Relaxed structures: P-62m TaN(10-10) on P3121 AlAsO4(0001)

6 cells of TaN(10-10) on 4 of AlAsO4(0001), with [1-219] along [11-20]; the film is strained by −1.5% and −4.5% in the plane and +2.7% along its normal. The learned potential PET-MAD placed the film on the substrate, for up to three pairs of terminations. DFT then relaxed up to 6 Å on each side of the interface, with the rest of the substrate held and the rest of the film rigid, and the same atoms of each slab alone.

The interface (20 Al, 20 As, 54 N, 80 O and 54 Ta atoms), relaxed in r2SCAN+rVV10:
228
Lattice="9.917 0 0 -4.9585 8.5884 0 0 0 46.08" pbc="T T F"
O 3.494 8.47 7.119
O 1.293 5.022 7.399
O -2.059 8.518 7.393
O -1.445 3.901 7.517
Al 4.256 1.014 7.598
O 5.781 4.18 7.561
O 5.675 0.034 7.832
Al -2.66 5.194 7.901
As 7.442 0.261 8.299
As 0.023 4.566 8.264
O 3.868 2.511 8.476
O -3.512 6.684 8.606
As 4.735 3.927 8.889
As -2.834 8.201 8.915
O -1.172 5.629 9.09
O 7.306 1.677 9.162
O 1.161 0.906 9.302
O 3.72 5.197 9.253
O 0.611 3.686 9.622
O 2.937 7.861 9.687
O -1.623 8.152 10.06
O 5.757 3.74 10.171
Al 1.283 2.336 10.465
Al 3.776 6.564 10.46
Al 6.499 2.178 10.593
Al -1.051 6.541 10.591
O 2.931 2.506 11.125
O 0.546 6.844 11.132
O 5.448 6.797 11.114
O 7.91 2.769 11.346
O 5.39 1.584 11.859
O 0.441 1.688 11.868
O -2.026 5.998 11.935
O 2.933 5.977 11.895
As -1.114 1.929 12.455
As 3.845 1.929 12.455
As -3.593 6.223 12.455
As 1.366 6.223 12.455
O 3.237 0.441 12.948
O 8.195 0.441 12.948
O 0.758 4.735 12.948
O 5.716 4.735 12.948
O -1.241 2.978 13.769
O 3.717 2.978 13.769
O -3.72 7.272 13.769
O 1.238 7.272 13.769
Al 2.241 0 14.323
Al 7.199 0 14.323
Al -0.239 4.294 14.323
Al 4.72 4.294 14.323
O 1.238 1.317 14.876
O 6.197 1.317 14.876
O -1.241 5.611 14.876
O 3.717 5.611 14.876
O 0.758 3.853 15.698
O 5.716 3.853 15.698
O -1.722 8.147 15.698
O 3.237 8.147 15.698
As 1.366 2.365 16.191
As 6.324 2.365 16.191
As -1.114 6.66 16.191
As 3.845 6.66 16.191
O 2.958 2.583 16.683
O 7.917 2.583 16.683
O 0.479 6.877 16.683
O 5.437 6.877 16.683
O 0.521 1.73 17.505
O 5.48 1.73 17.505
O -1.958 6.025 17.505
O 3 6.025 17.505
Al -1.12 1.94 18.058
Al 3.838 1.94 18.058
Al -3.6 6.235 18.058
Al 1.359 6.235 18.058
O 3.199 0.414 18.612
O 8.158 0.414 18.612
O 0.72 4.708 18.612
O 5.679 4.708 18.612
O -1.236 3.024 19.433
O 3.722 3.024 19.433
O -3.716 7.318 19.433
O 1.243 7.318 19.433
As 7.14 0.037 19.887
As -0.214 4.258 19.94
As 4.643 4.341 19.879
As -2.696 8.555 19.94
O 6.156 1.331 20.275
O 3.68 5.639 20.298
O 1.295 1.216 20.478
O -1.165 5.525 20.474
O 0.8 3.815 21.199
O -1.685 8.12 21.204
O 5.525 3.907 21.263
O 3.081 8.243 21.257
Al 6.196 2.334 21.709
Al 3.776 6.704 21.704
Al 1.263 2.266 21.89
Al -1.168 6.586 21.877
O 7.768 2.686 22.344
O 5.411 6.801 22.3
O 2.85 2.429 22.634
O 0.406 6.811 22.625
O 5.336 1.481 22.966
O 2.923 5.922 23.008
O 0.146 1.663 23.07
O -2.242 5.882 23.063
As 6.042 5.523 23.279
As 3.851 1.639 23.719
As 8.471 1.836 23.679
As 1.419 6.049 23.722
O 3.293 0.086 24.106
O 0.938 4.466 24.061
O 4.219 2.551 25.137
O 1.745 6.96 25.168
O 6.918 4.226 25.33
O 1.639 1.953 25.374
O -0.757 6.144 25.35
Al 0.82 3.526 25.528
Al -1.64 7.677 25.546
O 4.597 8.27 25.7
N -0.447 2.768 26.749
Ta 5.608 3.678 26.735
Ta 2.93 8.077 26.747
Ta 0.57 0.965 26.792
N 6.985 1.18 26.845
N 2.011 4.129 26.84
Ta -1.896 5.055 26.768
N -2.857 6.895 26.786
N -0.477 8.366 26.847
Ta 3.079 2.333 26.877
N 4.618 5.345 26.884
Ta 0.583 6.591 26.9
Ta 5.583 6.531 28.219
Ta 5.526 0.881 28.284
Ta 8.017 2.321 28.26
Ta 3.082 5.159 28.263
Ta 0.566 3.784 28.37
Ta -1.915 8.055 28.35
N 3.543 7.243 28.513
N 1.018 0.064 28.559
N 6.001 2.934 28.602
N -1.445 4.378 28.634
N 3.52 1.503 28.656
N 1.061 5.797 28.679
N 7.252 0.79 29.6
N -0.202 2.213 29.599
N 2.292 3.653 29.624
N 4.778 5.087 29.61
N -2.688 6.508 29.61
N -0.184 7.949 29.625
Ta 9.252 0.171 29.848
Ta 1.801 1.617 29.885
Ta 4.287 3.046 29.889
Ta 6.77 4.471 29.883
Ta -0.676 5.923 29.911
Ta 1.819 7.34 29.872
Ta 4.298 0.171 31.416
N 0.811 0.465 31.404
Ta 6.783 1.593 31.406
N 3.297 1.898 31.419
Ta -0.662 3.025 31.409
N 5.785 3.325 31.413
Ta 1.822 4.465 31.417
N -1.663 4.756 31.42
Ta 4.302 5.895 31.41
N 0.829 6.198 31.423
Ta -3.146 7.325 31.411
N 3.306 7.626 31.399
Ta 9.253 0.179 32.93
Ta 1.815 1.61 32.93
Ta 4.295 3.041 32.93
Ta 6.774 4.473 32.93
Ta -0.664 5.904 32.93
Ta 1.815 7.336 32.93
N 7.24 0.796 33.226
N -0.198 2.228 33.226
N 2.281 3.659 33.226
N 4.761 5.091 33.226
N -2.677 6.522 33.226
N -0.198 7.953 33.226
N 1.042 0.08 34.196
N 3.521 1.511 34.196
N 6 2.943 34.196
N -1.438 4.374 34.196
N 1.042 5.806 34.196
N 3.521 7.237 34.196
Ta 5.527 0.901 34.499
Ta 8.007 2.332 34.499
Ta 0.569 3.763 34.499
Ta 3.048 5.195 34.499
Ta 5.527 6.626 34.499
Ta -1.911 8.058 34.499
Ta 0.582 0.882 36.003
N 7.014 1.189 36.044
Ta 3.061 2.314 36.003
N -0.424 2.621 36.044
Ta 5.54 3.745 36.003
N 2.055 4.052 36.044
Ta -1.898 5.176 36.003
N 4.535 5.484 36.044
Ta 0.582 6.608 36.003
N -2.903 6.915 36.044
Ta 3.061 8.039 36.003
N -0.424 8.346 36.044
Ta 5.496 0.961 37.564
Ta 7.975 2.392 37.564
Ta 0.537 3.824 37.564
Ta 3.017 5.255 37.564
Ta 5.496 6.686 37.564
Ta -1.942 8.118 37.564
N 1 0.154 37.9
N 3.48 1.586 37.9
N 5.959 3.017 37.9
N -1.479 4.449 37.9
N 1 5.88 37.9
N 3.48 7.311 37.9
Ta 9.135 0.379 38.929
N 7.173 0.921 38.903
Ta 1.697 1.81 38.929
N -0.265 2.353 38.903
Ta 4.176 3.241 38.929
N 2.215 3.784 38.903
Ta 6.656 4.673 38.929
N 4.694 5.215 38.903
Ta -0.782 6.104 38.929
N -2.744 6.647 38.903
Ta 1.697 7.536 38.929
N -0.265 8.078 38.903

The slab of P3121 AlAsO4(0001) alone (20 Al, 20 As and 80 O atoms), relaxed in r2SCAN+rVV10:
120
Lattice="9.917 0 0 -4.9585 8.5884 0 0 0 32" pbc="T T F"
O 3.494 8.47 6.918
O 1.293 5.022 7.198
O -2.059 8.518 7.191
O -1.445 3.901 7.316
Al 4.256 1.014 7.397
O 5.781 4.18 7.36
O 5.675 0.034 7.631
Al -2.66 5.194 7.7
As 7.442 0.261 8.098
As 0.023 4.566 8.063
O 3.868 2.511 8.275
O -3.512 6.684 8.405
As 4.735 3.927 8.688
As -2.834 8.201 8.714
O -1.172 5.629 8.889
O 7.306 1.677 8.961
O 1.161 0.906 9.101
O 3.72 5.197 9.052
O 0.611 3.686 9.421
O 2.937 7.861 9.486
O -1.623 8.152 9.859
O 5.757 3.74 9.97
Al 1.283 2.336 10.264
Al 3.776 6.564 10.259
Al 6.499 2.178 10.392
Al -1.051 6.541 10.39
O 2.931 2.506 10.924
O 0.546 6.844 10.931
O 5.448 6.797 10.913
O 7.91 2.769 11.145
O 5.39 1.584 11.658
O 0.441 1.688 11.667
O -2.026 5.998 11.734
O 2.933 5.977 11.694
As -1.114 1.929 12.254
As 3.845 1.929 12.254
As -3.593 6.223 12.254
As 1.366 6.223 12.254
O 3.237 0.441 12.747
O 8.195 0.441 12.747
O 0.758 4.735 12.747
O 5.716 4.735 12.747
O -1.241 2.978 13.568
O 3.717 2.978 13.568
O -3.72 7.272 13.568
O 1.238 7.272 13.568
Al 2.241 0 14.122
Al 7.199 0 14.122
Al -0.239 4.294 14.122
Al 4.72 4.294 14.122
O 1.238 1.317 14.675
O 6.197 1.317 14.675
O -1.241 5.611 14.675
O 3.717 5.611 14.675
O 0.758 3.853 15.496
O 5.716 3.853 15.496
O -1.722 8.147 15.496
O 3.237 8.147 15.496
As 1.366 2.365 15.989
As 6.324 2.365 15.989
As -1.114 6.66 15.989
As 3.845 6.66 15.989
O 2.958 2.583 16.482
O 7.917 2.583 16.482
O 0.479 6.877 16.482
O 5.437 6.877 16.482
O 0.521 1.73 17.303
O 5.48 1.73 17.303
O -1.958 6.025 17.303
O 3 6.025 17.303
Al -1.12 1.94 17.857
Al 3.838 1.94 17.857
Al -3.6 6.235 17.857
Al 1.359 6.235 17.857
O 3.199 0.414 18.411
O 8.158 0.414 18.411
O 0.72 4.708 18.411
O 5.679 4.708 18.411
O -1.236 3.024 19.232
O 3.722 3.024 19.232
O -3.716 7.318 19.232
O 1.243 7.318 19.232
As 2.145 0.075 19.638
As -0.235 4.26 19.715
As 4.759 4.259 19.801
As 2.346 8.468 19.752
O 1.219 1.39 20.052
O -1.293 5.489 20.186
O 6.358 1.11 20.35
O 3.836 5.42 20.583
O 5.897 3.745 20.942
O 3.386 7.93 20.94
O -1.816 8.313 20.936
O 0.69 3.819 21.044
Al -1.109 6.795 21.296
Al 1.453 2.303 21.555
Al 6.387 2.24 21.661
O 0.499 6.795 21.925
Al 3.653 6.56 22.091
O 3.021 2.545 22.206
O 8.081 2.351 22.365
O 0.609 1.215 22.672
O 5.263 6.185 22.816
O -1.946 6.607 22.875
O 5.443 1.689 22.987
O 2.479 5.721 23.203
As 8.995 1.056 23.312
As 0.851 5.985 23.373
O 3.48 8.113 23.449
As 3.942 2.214 23.621
O 0.014 4.521 23.594
As -3.329 5.951 23.738
Al -1.407 3.539 23.776
O 6.976 4.34 23.964
O 3.317 0.739 24.253
Al -1.415 7.661 24.375
O 0.208 6.983 24.596
O -1.024 2.064 24.68
O 4.005 3.428 24.677
O -2.915 6.89 25.082

The strained slab of P-62m TaN(10-10) alone (54 N and 54 Ta atoms), relaxed in r2SCAN+rVV10:
108
Lattice="9.917 0 0 -4.9585 8.5884 0 0 0 25.6" pbc="T T F"
Ta 0.428 0.859 6.777
N 6.905 1.089 6.841
Ta 2.908 2.29 6.777
N -0.532 2.52 6.841
Ta 5.387 3.721 6.777
N 1.947 3.951 6.841
Ta -2.051 5.153 6.777
N 4.426 5.383 6.841
Ta 0.428 6.584 6.777
N -3.012 6.814 6.841
Ta 2.908 8.015 6.777
N -0.532 8.246 6.841
Ta 5.412 0.819 8.242
Ta 7.891 2.251 8.242
Ta 0.454 3.682 8.242
Ta 2.933 5.113 8.242
Ta 5.412 6.545 8.242
Ta -2.026 7.976 8.242
N 0.902 0.045 8.545
N 3.382 1.477 8.545
N 5.861 2.908 8.545
N -1.577 4.34 8.545
N 0.902 5.771 8.545
N 3.382 7.202 8.545
N 7.108 0.745 9.591
N -0.33 2.176 9.591
N 2.15 3.607 9.591
N 4.629 5.039 9.591
N -2.809 6.47 9.591
N -0.33 7.902 9.591
Ta 9.111 0.138 9.847
Ta 1.674 1.569 9.847
Ta 4.153 3 9.847
Ta 6.632 4.432 9.847
Ta -0.806 5.863 9.847
Ta 1.674 7.295 9.847
Ta 4.164 0.12 11.384
N 0.687 0.42 11.376
Ta 6.643 1.551 11.384
N 3.166 1.851 11.376
Ta -0.795 2.983 11.384
N 5.646 3.283 11.376
Ta 1.684 4.414 11.384
N -1.792 4.714 11.376
Ta 4.164 5.846 11.384
N 0.687 6.145 11.376
Ta -3.274 7.277 11.384
N 3.166 7.577 11.376
Ta 9.118 0.132 12.897
Ta 1.68 1.563 12.897
Ta 4.16 2.995 12.897
Ta 6.639 4.426 12.897
Ta -0.799 5.857 12.897
Ta 1.68 7.289 12.897
N 7.105 0.75 13.194
N -0.333 2.181 13.194
N 2.146 3.612 13.194
N 4.625 5.044 13.194
N -2.812 6.475 13.194
N -0.333 7.907 13.194
N 0.906 0.033 14.164
N 3.386 1.464 14.164
N 5.865 2.896 14.164
N -1.573 4.327 14.164
N 0.906 5.759 14.164
N 3.386 7.19 14.164
Ta 5.392 0.854 14.466
Ta 7.871 2.285 14.466
Ta 0.434 3.716 14.466
Ta 2.913 5.148 14.466
Ta 5.392 6.579 14.466
Ta -2.046 8.011 14.466
Ta 0.447 0.835 15.971
N 6.879 1.142 16.012
Ta 2.926 2.267 15.971
N -0.559 2.574 16.012
Ta 5.405 3.698 15.971
N 1.92 4.005 16.012
Ta -2.033 5.13 15.971
N 4.4 5.437 16.012
Ta 0.447 6.561 15.971
N -3.038 6.868 16.012
Ta 2.926 7.992 15.971
N -0.559 8.299 16.012
Ta 5.361 0.914 17.532
Ta 7.84 2.345 17.532
Ta 0.402 3.777 17.532
Ta 2.882 5.208 17.532
Ta 5.361 6.64 17.532
Ta -2.077 8.071 17.532
N 0.865 0.107 17.868
N 3.344 1.539 17.868
N 5.824 2.97 17.868
N -1.614 4.402 17.868
N 0.865 5.833 17.868
N 3.344 7.265 17.868
Ta 9 0.332 18.896
N 7.038 0.874 18.871
Ta 1.562 1.763 18.896
N -0.4 2.306 18.871
Ta 4.041 3.195 18.896
N 2.08 3.737 18.871
Ta 6.521 4.626 18.896
N 4.559 5.168 18.871
Ta -0.917 6.057 18.896
N -2.879 6.6 18.871
Ta 1.562 7.489 18.896
N -0.4 8.031 18.871

The interface (20 Al, 20 As, 54 N, 80 O and 54 Ta atoms), relaxed in r2SCAN+rVV10:
228
Lattice="9.917 0 0 -4.9585 8.5884 0 0 0 44.8" pbc="T T F"
O 3.494 8.47 6.573
O -2.059 8.518 6.846
O 1.293 5.022 6.853
O -1.445 3.901 6.971
O 5.781 4.18 7.015
Al 4.256 1.014 7.053
O 5.675 0.034 7.286
Al -2.66 5.194 7.355
As 0.023 4.566 7.718
As 7.442 0.261 7.753
O 3.868 2.511 7.931
O -3.512 6.684 8.06
As 4.735 3.927 8.343
As -2.834 8.201 8.369
O -1.172 5.629 8.544
O 7.306 1.677 8.616
O 3.72 5.197 8.707
O 1.161 0.906 8.756
O 0.611 3.686 9.076
O 2.937 7.861 9.141
O -1.623 8.152 9.514
O 5.757 3.74 9.625
Al 1.283 2.336 9.919
Al 3.776 6.564 9.915
Al 6.499 2.178 10.047
Al -1.051 6.541 10.045
O 2.931 2.506 10.579
O 0.546 6.844 10.586
O 5.448 6.797 10.568
O 7.91 2.769 10.8
O 5.39 1.584 11.313
O 0.441 1.688 11.322
O 2.933 5.977 11.349
O -2.026 5.998 11.389
As -1.114 1.929 11.909
As 3.845 1.929 11.909
As -3.593 6.223 11.909
As 1.366 6.223 11.909
O 3.237 0.441 12.402
O 8.195 0.441 12.402
O 0.758 4.735 12.402
O 5.716 4.735 12.402
O -1.241 2.978 13.223
O 3.717 2.978 13.223
O -3.72 7.272 13.223
O 1.238 7.272 13.223
Al 2.241 0 13.777
Al 7.199 0 13.777
Al -0.239 4.294 13.777
Al 4.72 4.294 13.777
O 1.238 1.317 14.33
O 6.197 1.317 14.33
O -1.241 5.611 14.33
O 3.717 5.611 14.33
O 0.758 3.853 15.152
O 5.716 3.853 15.152
O -1.722 8.147 15.152
O 3.237 8.147 15.152
As 1.366 2.365 15.645
As 6.324 2.365 15.645
As -1.114 6.66 15.645
As 3.845 6.66 15.645
O 2.958 2.583 16.137
O 7.917 2.583 16.137
O 0.479 6.877 16.137
O 5.437 6.877 16.137
O 0.521 1.73 16.959
O 5.48 1.73 16.959
O -1.958 6.025 16.959
O 3 6.025 16.959
Al -1.12 1.94 17.512
Al 3.838 1.94 17.512
Al -3.6 6.235 17.512
Al 1.359 6.235 17.512
O 3.199 0.414 18.066
O 8.158 0.414 18.066
O 0.72 4.708 18.066
O 5.679 4.708 18.066
O -1.236 3.024 18.887
O 3.722 3.024 18.887
O -3.716 7.318 18.887
O 1.243 7.318 18.887
As -0.252 4.293 19.365
As 4.711 4.284 19.375
As -2.731 8.587 19.365
As 2.232 8.578 19.375
O 1.317 1.327 19.814
O -1.162 5.621 19.814
O 6.154 1.194 19.921
O 3.675 5.488 19.921
O 5.735 3.858 20.635
O 3.256 8.152 20.635
O 0.648 3.868 20.718
O -1.831 8.162 20.718
Al 1.418 2.375 21.212
Al -1.062 6.669 21.212
Al 6.284 2.327 21.254
Al 3.804 6.621 21.254
O 7.951 2.251 21.744
O 5.471 6.545 21.744
O 2.985 2.849 21.843
O 0.505 7.143 21.843
O 0.497 1.49 22.447
O -1.983 5.784 22.447
O 5.449 2.12 22.779
O 2.969 6.414 22.779
As -1.014 1.913 23.063
As -3.493 6.207 23.063
As 3.843 2.333 23.211
As 1.364 6.627 23.211
O 3.255 0.843 23.666
O 0.776 5.137 23.666
O -0.897 3.237 24.064
O -3.377 7.532 24.064
O 8.466 0.765 24.251
O 5.987 5.059 24.251
O 3.632 3.52 24.443
O 1.153 7.814 24.443
Al 1.817 0.647 24.756
Al -0.662 4.942 24.756
Ta 7.057 0.581 25.927
Ta 4.578 4.875 25.927
Ta -0.312 1.983 25.988
Ta 2.162 3.404 26.035
Ta -2.792 6.277 25.988
Ta -0.317 7.699 26.035
N 5.136 1.157 26.171
N 7.538 2.536 26.218
N 0.183 4.041 26.217
N 2.657 5.452 26.171
N 5.059 6.831 26.218
N -2.296 8.336 26.217
N 8.813 0.395 27.143
N 6.334 4.689 27.143
N 1.394 1.858 27.227
N 3.914 3.284 27.169
N -1.085 6.152 27.227
N 1.434 7.578 27.169
Ta 3.418 1.257 27.516
Ta 5.891 2.644 27.498
Ta -1.58 4.094 27.474
Ta 0.939 5.551 27.516
Ta 3.412 6.938 27.498
Ta -4.059 8.389 27.475
N 2.409 0.081 29.01
Ta 8.361 1.21 28.971
N 4.899 1.519 29.018
Ta 0.928 2.65 29.017
N 7.367 2.943 29.009
Ta 3.42 4.084 28.985
N -0.07 4.375 29.01
Ta 5.882 5.504 28.971
N 2.42 5.813 29.018
Ta -1.551 6.944 29.017
N 4.888 7.237 29.009
Ta 0.941 8.378 28.985
Ta 3.402 1.231 30.532
Ta 5.881 2.664 30.538
Ta -1.558 4.093 30.525
Ta 0.923 5.525 30.532
Ta 3.402 6.959 30.538
Ta -4.037 8.387 30.525
N 8.834 0.413 30.8
N 1.399 1.836 30.82
N 3.877 3.275 30.807
N 6.355 4.707 30.8
N -1.08 6.13 30.82
N 1.398 7.569 30.807
N 5.113 1.126 31.79
N 7.592 2.558 31.79
N 0.155 3.989 31.79
N 2.634 5.421 31.79
N 5.113 6.852 31.79
N -2.325 8.283 31.79
Ta 7.126 0.511 32.086
Ta -0.312 1.942 32.086
Ta 2.167 3.374 32.086
Ta 4.647 4.805 32.086
Ta -2.791 6.237 32.086
Ta -0.312 7.668 32.086
Ta 2.181 0.492 33.607
N 8.621 0.784 33.618
Ta 4.66 1.923 33.607
N 1.184 2.215 33.618
Ta 7.139 3.354 33.607
N 3.663 3.646 33.618
Ta -0.299 4.786 33.607
N 6.142 5.078 33.618
Ta 2.18 6.217 33.607
N -1.296 6.509 33.618
Ta 4.66 7.649 33.607
N 1.184 7.941 33.618
Ta 7.115 0.53 35.141
Ta -0.323 1.961 35.141
Ta 2.157 3.393 35.141
Ta 4.636 4.824 35.141
Ta -2.802 6.255 35.141
Ta -0.322 7.687 35.141
N 5.103 1.15 35.412
N 7.583 2.582 35.412
N 0.145 4.013 35.412
N 2.624 5.444 35.412
N 5.103 6.876 35.412
N -2.334 8.307 35.412
N 8.813 0.453 36.49
N 1.376 1.884 36.49
N 3.855 3.316 36.49
N 6.334 4.747 36.49
N -1.104 6.178 36.49
N 1.376 7.61 36.49
Ta 3.417 1.209 36.742
Ta 5.897 2.641 36.742
Ta -1.541 4.072 36.742
Ta 0.938 5.503 36.742
Ta 3.417 6.935 36.742
Ta -4.02 8.366 36.742
N 4.956 1.402 38.132
N 7.435 2.833 38.132
N -0.002 4.264 38.132
N 2.477 5.696 38.132
N 4.956 7.127 38.132
N -2.482 8.559 38.132
Ta 8.386 1.211 38.28
Ta 0.948 2.642 38.28
Ta 3.428 4.074 38.28
Ta 5.907 5.505 38.28
Ta -1.531 6.937 38.28
Ta 0.948 8.368 38.28

The strained slab of P-62m TaN(10-10) alone (54 N and 54 Ta atoms), relaxed in r2SCAN+rVV10:
108
Lattice="9.917 0 0 -4.9585 8.5884 0 0 0 25.6" pbc="T T F"
Ta 7.049 0.628 6.673
Ta -0.388 2.059 6.673
Ta 2.091 3.49 6.673
Ta 4.57 4.922 6.673
Ta -2.868 6.353 6.673
Ta -0.388 7.785 6.673
N 5.085 1.164 6.821
N 7.565 2.595 6.821
N 0.127 4.027 6.821
N 2.606 5.458 6.821
N 5.085 6.889 6.821
N -2.352 8.321 6.821
N 8.827 0.41 7.751
N 1.39 1.841 7.751
N 3.869 3.273 7.751
N 6.348 4.704 7.751
N -1.09 6.135 7.751
N 1.39 7.567 7.751
Ta 3.38 1.253 8.125
Ta 5.859 2.685 8.125
Ta -1.579 4.116 8.125
Ta 0.901 5.548 8.125
Ta 3.38 6.979 8.125
Ta -4.058 8.41 8.125
N 2.401 0.088 9.634
Ta 8.357 1.223 9.597
N 4.88 1.52 9.634
Ta 0.919 2.654 9.597
N 7.36 2.951 9.634
Ta 3.398 4.086 9.597
N -0.078 4.382 9.634
Ta 5.878 5.517 9.597
N 2.401 5.814 9.634
Ta -1.56 6.948 9.597
N 4.88 7.245 9.634
Ta 0.919 8.38 9.597
Ta 3.386 1.245 11.154
Ta 5.866 2.676 11.154
Ta -1.572 4.107 11.154
Ta 0.907 5.539 11.154
Ta 3.386 6.97 11.154
Ta -4.051 8.402 11.154
N 8.82 0.425 11.418
N 1.382 1.856 11.418
N 3.861 3.288 11.418
N 6.34 4.719 11.418
N -1.097 6.151 11.418
N 1.382 7.582 11.418
N 5.099 1.138 12.408
N 7.579 2.569 12.408
N 0.141 4.001 12.408
N 2.62 5.432 12.408
N 5.099 6.864 12.408
N -2.338 8.295 12.408
Ta 7.112 0.522 12.704
Ta -0.326 1.954 12.704
Ta 2.154 3.385 12.704
Ta 4.633 4.817 12.704
Ta -2.805 6.248 12.704
Ta -0.326 7.679 12.704
Ta 2.167 0.503 14.225
N 8.607 0.795 14.236
Ta 4.646 1.935 14.225
N 1.17 2.227 14.236
Ta 7.125 3.366 14.225
N 3.649 3.658 14.236
Ta -0.313 4.797 14.225
N 6.128 5.089 14.236
Ta 2.167 6.229 14.225
N -1.31 6.521 14.236
Ta 4.646 7.66 14.225
N 1.17 7.952 14.236
Ta 7.101 0.541 15.758
Ta -0.336 1.973 15.758
Ta 2.143 3.404 15.758
Ta 4.622 4.836 15.758
Ta -2.816 6.267 15.758
Ta -0.336 7.698 15.758
N 5.09 1.162 16.03
N 7.569 2.593 16.03
N 0.131 4.025 16.03
N 2.61 5.456 16.03
N 5.09 6.888 16.03
N -2.348 8.319 16.03
N 8.8 0.464 17.107
N 1.362 1.896 17.107
N 3.841 3.327 17.107
N 6.32 4.758 17.107
N -1.118 6.19 17.107
N 1.362 7.621 17.107
Ta 3.404 1.221 17.359
Ta 5.883 2.652 17.359
Ta -1.555 4.083 17.359
Ta 0.924 5.515 17.359
Ta 3.404 6.946 17.359
Ta -4.034 8.378 17.359
N 4.942 1.413 18.749
N 7.422 2.845 18.749
N -0.016 4.276 18.749
N 2.463 5.707 18.749
N 4.942 7.139 18.749
N -2.495 8.57 18.749
Ta 8.372 1.222 18.898
Ta 0.935 2.654 18.898
Ta 3.414 4.085 18.898
Ta 5.893 5.517 18.898
Ta -1.545 6.948 18.898
Ta 0.935 8.38 18.898
